Relaxed crystal structures

Ca3CoScO6 (R-3c), relaxed in r2SCAN+U:
{"group": "R-3c", "cell": {"a": 9.146, "c": 10.512}, "sites": [["Ca", "18e", 0.3682, 0, 0.25], ["Co", "6b", 0, 0, 0], ["Sc", "6a", 0, 0, 0.25], ["O", "36f", 0.0232, 0.178, 0.3881]]}

CoAlO3 (R-3), relaxed in r2SCAN+U:
{"group": "R-3", "cell": {"a": 4.777, "c": 12.961}, "sites": [["Al", "6c", 0, 0, 0.3536], ["Co", "6c", 0, 0, 0.1555], ["O", "18f", 0.3039, -0.0009, 0.251]]}

CoAl3O6 (R-3), relaxed in r2SCAN+U:
{"group": "R-3", "cell": {"a": 4.762, "c": 26.013}, "sites": [["Co", "6c", 0, 0, 0.0771], ["Al", "6c", 0, 0, 0.1761], ["Al", "6c", 0, 0, 0.3232], ["Al", "6c", 0, 0, 0.4239], ["O", "18f", 0.6905, -0.0033, 0.1256], ["O", "18f", 0.302, -0.0041, 0.3751]]}

CoO2H (R-3m), relaxed in r2SCAN+U:
{"group": "R-3m", "cell": {"a": 2.849, "c": 12.951}, "sites": [["Co", "3a", 0, 0, 0], ["H", "3b", 0, 0, 0.5], ["O", "6c", 0, 0, 0.4074]]}
